Relaxed structures: Hf2Ti2Al3

In Hf2Ti2Al3, a fraction x of the Hf atoms was replaced by Zr. Every composition used one cell of 14 atoms with 4 of these sites, and the atoms and the lattice relaxed.

Hf2Ti2Al3 (Cmmm), relaxed in r2SCAN (VASP):
{"group": "Cmmm", "cell": {"a": 5.24, "b": 9.078, "c": 5.161}, "sites": [["Al", "2c", 0, 0.5, 0.5], ["Al", "4f", 0.25, 0.25, 0.5], ["Hf", "4i", 0, 0.3334, 0], ["Ti", "4k", 0, 0, 0.2337]]}

Hf2Ti2Al3 (Cmmm), relaxed in PBEsol (GPAW):
{"group": "Cmmm", "cell": {"a": 5.227, "b": 9.055, "c": 5.116}, "sites": [["Al", "2c", 0, 0.5, 0.5], ["Al", "4f", 0.25, 0.25, 0.5], ["Hf", "4i", 0, 0.3332, 0], ["Ti", "4k", 0, 0, 0.2328]]}

Hf3ZrTi4Al6 (Imm2), relaxed in PBEsol (GPAW):
{"group": "Imm2", "cell": {"a": 5.234, "b": 10.244, "c": 9.067}, "sites": [["Al", "4d", 0, 0.2503, 0.5], ["Al", "8e", 0.25, 0.2498, 0.75], ["Hf", "2a", 0, 0, 0.6669], ["Hf", "2b", 0, 0.5, 0.333], ["Hf", "2b", 0, 0.5, 0.6667], ["Ti", "4d", 0, 0.1166, 0.999], ["Ti", "4d", 0, 0.3833, 0.001], ["Zr", "2a", 0, 0, 0.3333]]}

HfZrTi2Al3 (Amm2), relaxed in r2SCAN (VASP):
{"group": "Amm2", "cell": {"a": 5.181, "b": 5.261, "c": 9.114}, "sites": [["Al", "2b", 0.5, 0, 0.5002], ["Al", "4e", 0.5, 0.2497, 0.7499], ["Hf", "2a", 0, 0, 0.6667], ["Ti", "4c", 0.2347, 0, 0], ["Zr", "2a", 0, 0, 0.3333]]}

HfZrTi2Al3 (Amm2), relaxed in PBEsol (GPAW):
{"group": "Amm2", "cell": {"a": 5.129, "b": 5.241, "c": 9.078}, "sites": [["Al", "2b", 0.5, 0, 0.5001], ["Al", "4e", 0.5, 0.2499, 0.75], ["Hf", "2a", 0, 0, 0.6669], ["Ti", "4c", 0.2338, 0, 0], ["Zr", "2a", 0, 0, 0.3332]]}

HfZr3Ti4Al6 (Imm2), relaxed in PBEsol (GPAW):
{"group": "Imm2", "cell": {"a": 5.246, "b": 10.271, "c": 9.088}, "sites": [["Al", "4d", 0, 0.2496, 0.5], ["Al", "8e", 0.25, 0.2498, 0.25], ["Hf", "2a", 0, 0, 0.333], ["Ti", "4d", 0, 0.1173, 0.0011], ["Ti", "4d", 0, 0.3829, 0.999], ["Zr", "2a", 0, 0, 0.6669], ["Zr", "2b", 0, 0.5, 0.3332], ["Zr", "2b", 0, 0.5, 0.6669]]}

Zr2Ti2Al3 (Cmmm), relaxed in r2SCAN (VASP):
{"group": "Cmmm", "cell": {"a": 5.28, "b": 9.146, "c": 5.203}, "sites": [["Al", "2c", 0, 0.5, 0.5], ["Al", "4f", 0.25, 0.25, 0.5], ["Ti", "4k", 0, 0, 0.2361], ["Zr", "4i", 0, 0.3332, 0]]}

Zr2Ti2Al3 (Cmmm), relaxed in PBEsol (GPAW):
{"group": "Cmmm", "cell": {"a": 5.252, "b": 9.098, "c": 5.142}, "sites": [["Al", "2c", 0, 0.5, 0.5], ["Al", "4f", 0.25, 0.25, 0.5], ["Ti", "4k", 0, 0, 0.235], ["Zr", "4i", 0, 0.3331, 0]]}
